Relaxed structures from a DFT study of a free-standing (010) film of 2 cation layers cut from polar orthorhombic (Pca21) Hf0.5Zr0.5O2; polar axis c, Hf and Zr in alternate planes, in-plane lattice relaxed, with areas as cut, bare

They can include metastable forms, forms that only their symmetry keeps from distorting, and reference structures, such as a clean host or a free molecule. Many lattices were held, and may come from another functional. Learned potentials proposed many of the starting structures, and made any amorphous part.

A film (2 Hf, 8 O and 2 Zr atoms), relaxed in r2SCAN+rVV10 with the lattice free:
12
Lattice="5.1837 -0.0044 0 -0.0239 5.3373 0 0 0 18.2" pbc="T T F"
O 0.063 1.594 7.006
O 4.636 4.277 6.999
Zr 4.032 2.7 8.003
Hf 0.656 0.037 8.095
O 2.367 1.421 8.654
O 2.258 4.097 8.666
O 4.891 1.232 9.544
O 4.976 3.894 9.534
Hf 1.419 2.62 10.104
Zr 3.204 5.289 10.196
O 2.013 1.063 11.193
O 2.599 3.713 11.201
